Relaxed structures from a DFT study of interstitial H near the interface of Hf0.5Zr0.5O2/SiO2 on Si(001)

They can include metastable forms and reference structures, such as a clean host or a free molecule. Learned potentials proposed many of the starting structures, and made any amorphous part.

A periodic cell (H5Hf17O130Si122Zr16, net moment 1 μB), relaxed in r2SCAN:
290
Lattice="10.8885 0 0 0 10.8885 0 1.0861 -0.355 38.0228" pbc="T T T"
O 2.845 2.731 0.15
O 8.308 8.116 0.209
Si 4.024 3.857 0.282
Si 9.452 9.272 0.262
Si 1.58 1.734 0.406
Si 1.996 7.051 0.377
Si 4.098 9.392 0.43
Si 7.192 6.97 0.493
Si 7.5 1.799 0.564
Si 9.172 3.578 0.606
Si 0.23 8.145 1.544
Si 2.811 0.053 1.617
Si 8.469 0.018 1.715
Si 5.662 2.777 1.653
Si 3.015 5.46 1.722
Si 5.623 8.188 1.75
Si 8.295 5.381 1.8
Si 0.09 2.758 1.853
Si 4.258 1.374 2.98
Si 9.772 6.79 3.003
Si 1.516 9.526 3.004
Si 1.548 4.151 3.075
Si 4.328 6.797 3.136
Si 7.021 9.569 3.052
Si 9.769 1.29 3.197
Si 6.914 4.097 3.163
Si 5.611 0.018 4.392
Si 2.914 2.729 4.383
Si 8.333 2.697 4.449
Si 0.198 5.48 4.45
Si 2.895 8.18 4.396
Si 8.387 8.159 4.377
Si 5.629 5.456 4.542
Si 0.238 10.828 4.5
Si 1.589 1.362 5.798
Si 6.964 1.351 5.794
Si 4.237 4.066 5.813
Si 9.715 4.08 5.789
Si 1.551 6.835 5.798
Si 7.041 6.826 5.815
Si 4.267 9.532 5.776
Si 9.716 9.488 5.807
Si 8.34 -0.019 7.131
Si 11.083 2.713 7.147
Si 2.892 5.451 7.147
Si 2.928 0.004 7.175
Si 5.621 2.715 7.157
Si 8.371 5.437 7.18
Si 11.068 8.147 7.18
Si 5.64 8.174 7.152
Si 9.695 1.346 8.494
Si 4.293 1.363 8.542
Si 1.54 4.099 8.512
Si 6.979 4.072 8.524
Si 4.274 6.784 8.508
Si 1.542 9.516 8.52
Si 7.007 9.525 8.524
Si 9.722 6.791 8.561
Si 5.665 -0.003 9.886
Si 11.026 -0.036 9.86
Si 8.338 2.7 9.875
Si 2.932 2.767 9.859
Si 5.624 5.429 9.898
Si 11.081 5.429 9.912
Si 2.912 8.14 9.865
Si 8.338 8.149 9.909
Si 1.537 1.368 11.101
Si 9.679 4.073 11.236
Si 4.317 9.48 11.193
Si 7.006 1.345 11.284
Si 4.275 4.097 11.309
Si 1.557 6.799 11.268
Si 6.969 6.785 11.277
Si 9.682 9.501 11.297
Si 2.92 0.012 12.387
Si 11.072 2.665 12.487
Si 8.341 5.441 12.638
Si 11.072 8.138 12.643
Si 8.297 -0.056 12.693
Si 5.65 2.706 12.653
Si 2.927 5.499 12.681
Si 5.616 8.144 12.665
Si 1.494 4.056 13.844
Si 1.636 9.58 13.802
Si 4.244 1.246 13.86
Si 9.769 1.298 13.911
Si 6.985 4.077 14.045
Si 9.705 6.806 14.049
Si 4.21 6.899 14.148
Si 6.924 9.492 14.131
Si 2.649 2.439 15.04
Si 0.52 0.185 15.191
Si 8.681 2.885 15.191
Si 10.86 5.144 15.247
Si 5.855 5.718 15.347
Si 3.23 8.789 15.323
Si 5.05 10.41 15.26
Si 8.133 7.922 15.462
O 1.546 1.383 15.643
O 9.751 4.013 15.736
O 7.024 6.767 15.804
O 3.367 3.053 16.374
H 0.703 5.679 16.418
O 8.207 2.013 16.505
H 5.356 0.011 16.636
O 11.116 10.293 16.612
O 5.228 5.222 16.773
O 2.435 8.755 16.807
O 8.676 8.393 16.949
Si 1.121 9.34 17.591
Si 3.06 2.95 17.941
O 9.495 6.055 17.932
Si 8.112 2.544 18.027
O 7.1 3.811 17.951
H 8.662 5.586 18.045
O 11.049 8.142 18.095
O 1.531 3.504 18.21
Si 5.643 4.521 18.156
Si 9.502 7.664 18.161
O 2.984 1.435 18.498
O 9.659 2.876 18.492
O 4.34 3.661 18.637
O 1.578 10.182 18.917
O 7.376 1.498 18.988
Si 11.115 3.218 19.113
O 5.969 5.56 19.341
Si 2.126 0.645 19.597
O 8.857 7.966 19.635
O 0.655 1.651 19.885
O 6.748 10.034 19.972
O 9.277 0.34 20.22
Si 7.621 0.494 20.237
O 10.961 4.348 20.207
Si 6.47 5.21 20.854
O 2.834 0.535 20.993
O 7.936 4.563 21.018
Si 10.384 1.113 21.083
Si 9.202 8.093 21.222
Hf 6.046 8.81 21.355
O 5.396 4.176 21.519
O 6.473 6.697 21.516
O 10.442 8.993 21.51
O 7.316 1.085 21.686
Zr 9.836 4.563 21.832
O 3.341 5.723 21.755
O 9.995 2.456 21.915
O 4.185 8.217 21.868
O 9.377 6.644 21.987
O 7.916 8.656 22.125
O 2.95 3.125 22.191
O 1.595 7.659 22.161
O 11.065 0.321 22.285
Si 3.994 4.336 22.284
Si 3.07 7.171 22.407
O 5.445 10.285 22.582
Hf 3.226 1.089 22.939
Zr 0.736 9.221 23.12
O 11.386 4.821 23.158
O 2.603 9.948 23.306
Zr 7.662 6.688 23.387
O 5.09 1.97 23.476
Hf 6.69 0.828 23.575
O 1.573 1.835 23.759
O 3.944 4.541 23.949
O 8.931 4.905 23.912
O 6.532 5.06 23.865
Hf 10.457 1.574 23.998
O 8.458 2.001 24.035
O 3.397 7.205 24.076
O 5.926 7.647 24.05
Zr 4.465 9.222 24.151
Hf 1.918 3.802 24.263
O 11.524 7.831 24.687
O 10.639 10.639 24.746
Zr 10.495 6.009 24.823
O 8.802 7.49 24.837
O 6.258 10.161 24.925
O 3.742 0.384 24.989
Hf 5.096 5.972 25.041
Zr 7.549 3.626 25.06
O 10.985 3.13 25.298
O 1.457 5.501 25.521
O 6.613 1.705 25.553
Zr 4.521 2.317 25.599
O 2.662 3.07 26.046
O 5.648 4.099 26.009
Hf 2.193 7.362 26.065
O 3.735 8.826 26.066
O 6.739 6.351 26.355
O 3.819 6.102 26.57
O 8.621 9.799 26.57
O 9.826 6.02 26.682
Zr 6.784 -0.194 26.813
Hf 8.325 7.647 26.845
Hf 10.531 10.462 26.82
O 1.449 0.819 26.872
O 1.275 9.153 26.899
Zr 3.051 10.56 26.927
O 8.036 3.795 26.953
O 9.93 1.497 27.088
Hf 0.928 2.761 27.229
O 4.733 0.903 27.344
O 6.541 8.828 27.625
Zr 6.509 4.97 27.931
O 1.921 6.923 28.099
O 9.973 7.97 28.098
O 7.287 1.174 28.244
O 10.385 3.954 28.281
Hf 8.88 2.533 28.44
O 2.203 3.839 28.431
O 4.885 3.741 28.519
Zr 3.381 5.509 28.567
O 8.037 6.227 28.599
Hf 9.961 5.894 28.831
O 5.236 6.448 28.918
O 2.774 9.767 28.91
O 10.619 10.374 28.913
Zr 0.844 8.553 29.033
Zr 5.585 1.934 29.209
O 0.922 1.892 29.406
O 7.294 3.508 29.447
Hf 5.789 8.369 29.453
O 5.406 10.498 29.691
O 3.723 1.534 29.932
O 11.082 6.97 30.196
O 9.259 1.917 30.34
Hf 2.352 2.994 30.28
O 2.938 5.142 30.469
O 7.394 8.235 30.453
Zr 10.888 0.522 30.648
Hf 3.608 10.39 30.564
O 9.534 4.719 30.812
O 4.41 8.503 30.959
O 0.925 9.401 30.961
O 5.831 2.548 31.302
Zr 7.906 3.28 31.463
O 1.973 0.904 31.669
O 1.036 3.725 31.71
Si 10.566 4.547 32.032
Si 7.715 8.447 32.019
O 3.485 3.386 32.158
O 7.072 4.987 32.15
Hf 11.168 7.904 32.212
O 2.391 7.253 32.342
O 9.177 7.895 32.291
O 9.879 0.141 32.368
O 7.458 9.997 32.382
Zr 2.511 5.212 32.548
Si 4.832 2.628 32.588
O 7.793 1.746 32.716
O 11.217 5.854 32.71
O 6.508 7.641 32.849
O 3.213 9.872 32.764
Si 8.401 0.285 33.002
O 4.282 1.143 32.979
O 4.733 5.99 33.041
Hf 4.059 7.994 33.024
Si 2.763 0.511 33.057
O 9.765 3.629 33.147
Si 6.38 5.988 33.178
O 5.436 3.351 33.925
O 11.199 8.748 34.015
O 1.934 0.811 34.38
O 2.436 5.242 34.516
O 8.253 0.097 34.625
O 7.193 5.868 34.59
Si 9.985 3.469 34.801
O 3.418 7.663 34.897
O 11.509 2.91 35.151
O 8.793 2.538 35.339
O 9.26 7.493 35.335
O 3.484 2.57 35.417
Si 5.11 2.829 35.45
O 9.643 4.939 35.371
Si 10.756 8.17 35.443
Si 1.956 1.979 35.512
Si 2.449 6.503 35.527
Si 7.81 1.274 35.636
O 6.198 1.606 35.605
Si 8.489 6.085 35.554
O 11.83 7.024 35.831
O 5.431 3.828 36.706
O 10.794 9.25 36.693
O 1.86 1.285 36.98
O 2.875 5.917 36.988
O 8.153 0.806 37.138
O 7.864 6.01 37.056
H 5.838 9.61 37.246
H 10.748 3.648 37.302
O 4.099 7.904 37.98

A periodic cell (H5Hf17O130Si122Zr16, net moment 1 μB), relaxed in r2SCAN:
290
Lattice="10.8885 0 0 0 10.8885 0 1.0861 -0.355 38.0228" pbc="T T T"
O 2.859 2.735 0.139
O 8.326 8.116 0.197
Si 4.037 3.861 0.294
Si 9.467 9.275 0.272
Si 1.598 1.737 0.422
Si 2.014 7.057 0.39
Si 4.113 9.394 0.432
Si 7.211 6.974 0.507
Si 7.517 1.805 0.58
Si 9.189 3.584 0.613
Si 2.834 0.059 1.625
Si 0.25 8.156 1.554
Si 8.49 0.026 1.725
Si 5.68 2.789 1.663
Si 3.036 5.468 1.732
Si 8.318 5.39 1.81
Si 5.643 8.199 1.755
Si 0.11 2.77 1.861
Si 4.278 1.386 2.99
Si 9.793 6.802 3.012
Si 1.538 9.539 3.012
Si 1.568 4.163 3.084
Si 4.351 6.809 3.143
Si 7.042 9.578 3.061
Si 9.792 1.301 3.206
Si 6.934 4.11 3.172
Si 5.637 0.034 4.398
Si 2.936 2.745 4.393
Si 2.921 8.196 4.4
Si 8.413 8.174 4.386
Si 8.357 2.712 4.454
Si 0.223 5.497 4.456
Si 0.265 10.845 4.509
Si 5.653 5.473 4.551
Si 1.615 1.379 5.808
Si 6.989 1.369 5.799
Si 4.258 4.087 5.822
Si 9.74 4.098 5.792
Si 7.066 6.844 5.823
Si 1.577 6.853 5.8
Si 4.292 9.55 5.781
Si 9.745 9.505 5.815
Si 8.371 0.005 7.132
Si 2.96 0.024 7.18
Si 0.221 2.736 7.151
Si 5.644 2.734 7.157
Si 2.917 5.479 7.153
Si 8.4 5.456 7.18
Si 0.216 8.166 7.183
Si 5.669 8.199 7.156
Si 4.322 1.386 8.547
Si 9.724 1.369 8.498
Si 1.568 4.123 8.514
Si 7.006 4.089 8.517
Si 4.3 6.819 8.512
Si 1.579 9.536 8.523
Si 7.035 9.556 8.523
Si 9.751 6.814 8.555
Si 11.065 -0.011 9.846
Si 5.701 0.029 9.889
Si 8.354 2.716 9.867
Si 2.961 2.792 9.853
Si 5.652 5.451 9.874
Si 11.101 5.451 9.902
Si 2.962 8.188 9.876
Si 8.379 8.188 9.889
Si 1.572 1.387 11.094
Si 9.692 4.087 11.215
Si 1.589 6.83 11.235
Si 6.998 6.822 11.227
Si 4.366 9.538 11.223
Si 7.036 1.368 11.306
Si 4.324 4.111 11.291
Si 9.712 9.547 11.284
Si 2.981 0.093 12.409
Si 11.067 2.659 12.438
Si 2.962 5.514 12.611
Si 8.34 5.467 12.563
Si 5.69 8.179 12.632
Si 11.12 8.193 12.59
Si 8.348 -0.027 12.705
Si 5.675 2.735 12.666
Si 1.531 4.04 13.724
Si 1.683 9.623 13.761
Si 4.279 1.322 13.945
Si 9.801 1.333 13.943
Si 9.754 6.793 13.925
Si 7.047 4.111 14.029
Si 4.229 6.955 14.043
Si 6.997 9.501 14.15
Si 2.627 2.521 15.071
Si 10.947 5.174 15.086
Si 0.57 0.197 15.17
Si 8.752 2.969 15.204
Si 5.757 5.683 15.242
Si 3.288 8.798 15.232
Si 5.095 10.408 15.242
Si 8.338 7.939 15.402
O 1.575 1.401 15.644
O 9.853 4.09 15.725
O 7.043 6.789 15.875
H 0.841 5.831 16.158
O 3.074 3.339 16.415
O 8.173 2.195 16.528
H 5.4 -0.05 16.639
O 11.196 10.251 16.571
O 5.158 5.439 16.743
O 2.497 8.654 16.703
H 6.903 6.872 16.832
O 8.872 8.101 16.963
Si 1.292 9.376 17.538
O 6.45 3.537 17.905
Si 7.849 2.717 18.021
Si 2.575 3.391 17.952
O 10.003 5.931 17.983
O 1.05 3.988 18.057
Si 5.298 4.638 18.143
Si 9.791 7.523 18.203
O 11.224 8.257 18.221
O 9.201 3.494 18.518
O 2.66 1.92 18.59
O 3.804 4.236 18.64
Si 10.487 4.509 18.631
O 1.966 10.273 18.706
O 7.443 1.512 18.991
O 5.952 5.591 19.284
Si 2.06 0.772 19.542
O 8.995 7.767 19.622
O 11.442 1.272 19.912
O 6.637 10.097 20.005
O 10.738 4.776 20.198
Si 7.516 0.564 20.284
O 9.11 0.262 20.46
Si 6.386 5.235 20.816
O 2.929 0.604 20.89
Si 10.373 1.039 21.076
O 7.835 4.592 21.082
Si 9.208 8.034 21.22
O 5.294 4.192 21.447
Hf 5.991 8.839 21.359
O 6.369 6.713 21.501
O 10.408 8.98 21.538
O 7.069 1.234 21.675
O 3.269 5.779 21.698
Zr 9.743 4.495 21.826
O 10.025 2.433 21.901
O 4.136 8.262 21.917
O 9.347 6.634 22.082
O 7.876 8.624 22.051
O 2.873 3.159 22.189
Si 3.906 4.386 22.224
O 1.545 7.686 22.196
O 11.01 0.297 22.373
Si 3.02 7.2 22.414
O 5.378 10.32 22.613
Hf 3.165 1.06 22.801
Zr 0.682 9.241 23.146
O 11.318 4.813 23.166
O 2.571 9.99 23.311
Zr 7.604 6.671 23.36
Hf 6.585 0.88 23.576
O 4.904 1.974 23.617
O 1.602 1.83 23.756
O 6.473 5.045 23.84
O 3.853 4.616 23.883
Hf 10.439 1.564 23.982
O 8.417 1.992 24.029
O 8.872 4.894 23.954
O 3.348 7.218 24.086
O 5.882 7.645 24.068
Hf 1.862 3.838 24.207
Zr 4.428 9.227 24.175
O 11.482 7.845 24.722
Zr 10.443 6.033 24.786
O 8.739 7.479 24.833
O 10.631 10.65 24.794
O 6.261 10.17 24.92
Hf 5.045 5.953 25.018
O 3.724 0.339 25.111
Zr 7.524 3.639 25.058
O 11 3.095 25.294
O 1.408 5.485 25.504
O 6.589 1.697 25.584
Zr 4.549 2.227 25.796
O 2.706 3.03 25.947
O 5.596 4.05 25.957
Hf 2.157 7.327 26.068
O 3.717 8.773 26.091
O 6.717 6.289 26.351
O 3.78 6.053 26.559
O 8.633 9.757 26.586
O 9.794 6.003 26.663
Zr 6.829 -0.243 26.812
Hf 8.311 7.594 26.842
Hf 10.535 10.452 26.845
O 1.467 0.798 26.918
O 1.272 9.13 26.932
O 8.004 3.758 26.963
Zr 3.028 10.48 26.977
O 9.94 1.483 27.111
Hf 0.927 2.735 27.204
O 4.726 0.878 27.405
O 6.524 8.798 27.625
Zr 6.5 4.933 27.936
O 1.893 6.875 28.104
O 9.96 7.926 28.114
O 7.296 1.141 28.243
O 10.396 3.933 28.265
O 2.247 3.76 28.39
Hf 8.884 2.516 28.463
O 4.909 3.641 28.462
Zr 3.355 5.472 28.557
O 8.023 6.184 28.604
Hf 9.955 5.868 28.835
O 5.214 6.4 28.917
O 10.609 10.342 28.935
O 2.774 9.709 28.96
Zr 11.711 8.519 29.064
Zr 5.617 1.883 29.272
O 0.905 1.872 29.429
O 7.295 3.477 29.472
Hf 5.779 8.328 29.465
O 5.42 10.468 29.719
O 3.732 1.5 29.956
O 11.075 6.93 30.206
Hf 2.349 2.954 30.285
O 9.251 1.885 30.354
O 2.916 5.086 30.451
O 7.382 8.195 30.464
Hf 3.62 10.361 30.6
Zr 10.883 0.493 30.675
O 9.543 4.686 30.808
O 4.42 8.47 30.973
O 0.896 9.366 30.985
O 5.832 2.528 31.327
Zr 7.913 3.259 31.495
O 1.973 0.868 31.683
O 1.039 3.688 31.722
Si 10.57 4.513 32.035
Si 7.71 8.416 32.03
O 3.485 3.359 32.165
O 7.076 4.969 32.161
Hf 11.163 7.869 32.241
O 2.396 7.217 32.341
O 9.172 7.859 32.295
O 9.877 0.126 32.394
O 7.464 9.968 32.386
Si 4.828 2.602 32.611
Zr 2.511 5.179 32.565
O 7.784 1.716 32.725
O 11.219 5.819 32.717
O 3.215 9.842 32.773
O 6.503 7.616 32.865
Si 8.395 0.258 33.024
O 4.28 1.112 32.984
Hf 4.059 7.96 33.044
Si 2.76 0.481 33.077
O 9.755 3.603 33.144
O 4.734 5.959 33.051
Si 6.381 5.962 33.197
O 5.437 3.33 33.938
O 11.198 8.728 34.024
O 1.935 0.784 34.397
O 2.434 5.224 34.524
O 8.236 0.072 34.643
O 7.193 5.846 34.605
Si 9.982 3.446 34.808
O 3.412 7.641 34.902
O 11.509 2.888 35.144
O 8.787 2.516 35.331
O 9.261 7.476 35.333
O 3.483 2.557 35.411
O 9.643 4.92 35.364
Si 1.957 1.962 35.527
Si 5.11 2.816 35.471
Si 2.445 6.483 35.546
Si 10.754 8.155 35.46
O 6.194 1.589 35.619
Si 8.493 6.068 35.57
Si 7.805 1.256 35.657
O 11.824 7 35.832
O 5.438 3.828 36.708
O 10.807 9.244 36.694
O 1.869 1.278 36.993
O 2.881 5.912 37.002
O 7.878 5.999 37.071
O 8.163 0.802 37.154
H 5.849 9.611 37.244
H 10.756 3.648 37.303
O 4.117 7.905 37.972

A periodic cell (H5Hf17O130Si122Zr16, charge -1), relaxed in r2SCAN:
290
Lattice="10.8885 0 0 0 10.8885 0 1.0861 -0.355 38.0228" pbc="T T T"
O 2.862 2.74 0.121
O 8.329 8.122 0.177
Si 4.039 3.867 0.282
Si 9.47 9.282 0.258
Si 1.603 1.742 0.415
Si 2.017 7.064 0.382
Si 4.118 9.399 0.416
Si 7.215 6.981 0.496
Si 7.52 1.811 0.57
Si 9.194 3.59 0.598
Si 0.253 8.164 1.539
Si 2.841 0.064 1.61
Si 5.684 2.797 1.648
Si 8.496 0.033 1.711
Si 3.041 5.475 1.72
Si 5.648 8.207 1.741
Si 0.115 2.778 1.849
Si 8.326 5.398 1.793
Si 4.284 1.393 2.974
Si 9.799 6.81 2.997
Si 1.544 9.545 2.997
Si 7.048 9.587 3.045
Si 1.573 4.171 3.07
Si 4.358 6.815 3.128
Si 9.798 1.307 3.191
Si 6.941 4.117 3.154
Si 5.643 0.042 4.383
Si 8.363 2.72 4.438
Si 2.943 2.753 4.377
Si 0.229 5.506 4.44
Si 2.927 8.203 4.386
Si 8.418 8.183 4.369
Si 0.272 -0.037 4.493
Si 5.663 5.479 4.534
Si 1.622 1.387 5.79
Si 6.995 1.379 5.783
Si 4.268 4.095 5.804
Si 9.746 4.107 5.774
Si 1.583 6.861 5.786
Si 7.071 6.854 5.804
Si 9.751 9.513 5.798
Si 4.298 9.558 5.764
Si 8.377 0.014 7.115
Si 0.228 2.745 7.132
Si 5.651 2.743 7.146
Si 2.929 5.489 7.138
Si 5.673 8.206 7.14
Si 2.967 0.034 7.163
Si 8.409 5.472 7.162
Si 0.223 8.176 7.171
Si 4.328 1.391 8.536
Si 9.732 1.379 8.479
Si 1.579 4.131 8.491
Si 7.012 4.111 8.495
Si 4.303 6.83 8.504
Si 9.761 6.823 8.546
Si 1.59 9.546 8.509
Si 7.041 9.562 8.502
Si 11.074 -0.003 9.837
Si 8.367 2.741 9.844
Si 2.966 2.803 9.845
Si 5.706 0.026 9.878
Si 5.661 5.467 9.869
Si 11.128 5.463 9.89
Si 2.962 8.201 9.882
Si 8.38 8.198 9.881
Si 1.575 1.398 11.091
Si 9.715 4.105 11.196
Si 1.599 6.835 11.249
Si 6.993 6.851 11.229
Si 4.383 9.534 11.235
Si 7.035 1.397 11.261
Si 4.309 4.141 11.279
Si 9.72 9.558 11.273
Si 2.985 0.1 12.416
Si 11.079 2.678 12.46
Si 5.684 2.758 12.632
Si 8.362 5.491 12.55
Si 11.105 8.187 12.607
Si 8.352 0.025 12.666
Si 3.02 5.58 12.651
Si 5.679 8.156 12.693
Si 1.558 4.084 13.708
Si 1.71 9.593 13.761
Si 4.298 1.344 13.939
Si 9.803 1.335 13.961
Si 7.039 4.155 13.963
Si 9.703 6.831 13.971
Si 7.033 9.566 14.104
Si 4.41 6.791 14.191
Si 2.636 2.551 15.072
Si 10.942 5.193 15.077
Si 0.598 0.181 15.159
Si 8.713 3.009 15.166
Si 3.338 8.708 15.199
Si 5.106 10.408 15.222
Si 8.225 7.986 15.466
O 1.587 1.407 15.602
Si 6.228 5.655 15.641
O 9.881 4.066 15.69
O 6.83 7.198 15.75
H 0.843 5.822 16.161
O 3.037 3.348 16.437
O 8.041 2.308 16.491
H 7.404 5.079 16.467
H 5.39 -0.048 16.623
O 11.246 10.257 16.575
O 2.531 8.641 16.681
O 5.076 5.391 16.808
O 8.935 8.173 16.957
Si 1.331 9.35 17.522
Si 7.767 2.747 18.016
Si 2.524 3.399 17.965
O 10.008 5.952 17.969
O 6.292 3.417 18.137
O 0.984 3.957 18.056
Si 5.22 4.63 18.209
Si 9.8 7.546 18.178
O 11.255 8.251 18.23
O 9.121 3.537 18.509
O 2.618 1.912 18.579
Si 10.43 4.517 18.601
O 3.707 4.25 18.71
O 2.007 10.241 18.703
O 7.561 1.438 18.931
O 5.88 5.58 19.358
Si 2.045 0.749 19.515
O 9.027 7.768 19.629
O 11.41 1.208 19.886
O 6.639 10.086 19.995
O 10.69 4.766 20.182
Si 7.519 0.555 20.259
O 9.089 0.215 20.561
Si 6.356 5.196 20.849
O 2.906 0.608 20.88
Si 10.379 1.006 21.084
O 7.814 4.573 21.137
Si 9.211 8.012 21.221
Hf 5.996 8.798 21.308
O 5.287 4.141 21.503
O 7.018 1.265 21.622
O 6.344 6.672 21.554
O 10.389 8.971 21.591
O 3.272 5.76 21.718
Zr 9.735 4.477 21.812
O 10.044 2.409 21.907
O 4.145 8.245 21.952
O 7.86 8.585 22.037
O 9.352 6.615 22.097
O 2.829 3.157 22.205
Si 3.889 4.36 22.243
O 1.55 7.673 22.204
O 11.069 0.294 22.375
Si 3.022 7.181 22.426
O 5.431 10.265 22.59
Hf 3.121 1.051 22.782
O 11.306 4.804 23.174
Zr 0.691 9.23 23.154
O 2.588 9.977 23.309
Zr 7.593 6.638 23.354
Hf 6.576 0.875 23.521
O 4.875 1.935 23.586
O 1.597 1.822 23.793
O 3.844 4.581 23.907
O 6.463 5.013 23.868
Hf 10.436 1.556 23.973
O 8.411 1.971 24.011
O 8.863 4.879 23.971
O 3.343 7.191 24.099
O 5.883 7.613 24.11
Hf 1.844 3.833 24.217
Zr 4.448 9.202 24.155
O 11.478 7.838 24.73
Zr 10.433 6.027 24.778
O 8.729 7.466 24.833
O 10.622 10.64 24.791
O 6.253 10.17 24.905
Hf 5.039 5.932 25.034
O 3.714 0.326 25.12
Zr 7.521 3.619 25.063
O 10.981 3.083 25.302
O 1.394 5.477 25.512
O 6.574 1.693 25.552
Zr 4.533 2.214 25.756
O 2.695 3.022 25.963
O 5.589 4.032 25.991
Hf 2.153 7.32 26.067
O 3.712 8.763 26.083
O 6.707 6.281 26.373
O 3.769 6.041 26.572
O 8.628 9.749 26.579
O 9.783 5.997 26.663
Zr 6.829 -0.241 26.785
Hf 8.304 7.585 26.833
Hf 10.532 10.441 26.837
O 1.458 0.786 26.922
O 1.27 9.124 26.931
O 7.998 3.748 26.971
Zr 3.03 10.475 26.963
O 9.93 1.469 27.113
Hf 0.922 2.725 27.203
O 4.716 0.898 27.398
O 6.51 8.809 27.616
Zr 6.494 4.927 27.948
O 1.883 6.87 28.107
O 9.957 7.925 28.106
O 7.282 1.141 28.23
O 10.389 3.924 28.265
O 2.231 3.764 28.396
Hf 8.877 2.507 28.458
O 4.893 3.667 28.514
Zr 3.354 5.47 28.563
O 8.022 6.176 28.614
Hf 9.953 5.863 28.823
O 5.208 6.411 28.924
O 10.603 10.336 28.935
O 2.773 9.698 28.957
Zr 11.708 8.514 29.057
Zr 5.604 1.88 29.262
O 0.9 1.866 29.433
O 7.29 3.465 29.474
Hf 5.772 8.338 29.455
O 5.409 10.474 29.72
O 3.72 1.496 29.955
O 11.065 6.929 30.204
Hf 2.344 2.954 30.281
O 9.243 1.874 30.353
O 2.898 5.091 30.458
O 7.378 8.206 30.452
Hf 3.606 10.359 30.596
Zr 10.877 0.487 30.669
O 9.539 4.675 30.806
O 4.418 8.473 30.974
O 0.899 9.361 30.981
O 5.829 2.514 31.325
Zr 7.909 3.25 31.488
O 1.967 0.861 31.684
O 1.035 3.678 31.727
Si 10.566 4.505 32.032
Si 7.705 8.415 32.02
O 3.484 3.357 32.159
O 7.071 4.963 32.152
Hf 11.158 7.862 32.228
O 2.39 7.213 32.338
O 9.167 7.857 32.286
O 9.873 0.118 32.392
O 7.459 9.965 32.386
Si 4.825 2.597 32.606
Zr 2.505 5.174 32.562
O 7.782 1.711 32.726
O 11.214 5.813 32.712
O 3.21 9.838 32.776
O 6.5 7.611 32.852
Si 8.393 0.253 33.022
O 4.273 1.11 32.987
O 4.731 5.955 33.047
Hf 4.055 7.956 33.035
Si 2.755 0.477 33.077
O 9.75 3.598 33.143
Si 6.378 5.958 33.187
O 5.436 3.328 33.93
O 11.196 8.726 34.011
O 1.929 0.782 34.396
O 2.431 5.223 34.522
O 8.233 0.068 34.641
O 7.192 5.845 34.594
Si 9.979 3.445 34.805
O 3.409 7.641 34.896
O 11.505 2.887 35.137
O 8.783 2.515 35.329
O 9.26 7.477 35.32
O 3.479 2.559 35.401
O 9.639 4.92 35.359
Si 10.752 8.157 35.448
Si 1.954 1.962 35.522
Si 5.107 2.817 35.463
Si 2.442 6.485 35.54
O 6.19 1.588 35.613
Si 8.491 6.07 35.561
Si 7.801 1.255 35.653
O 11.82 7.002 35.823
O 5.438 3.833 36.693
O 10.806 9.25 36.677
O 1.868 1.28 36.987
O 2.878 5.915 36.996
O 8.159 0.801 37.147
O 7.874 6.007 37.059
H 5.85 9.613 37.224
H 10.761 3.65 37.287
O 4.123 7.907 37.955
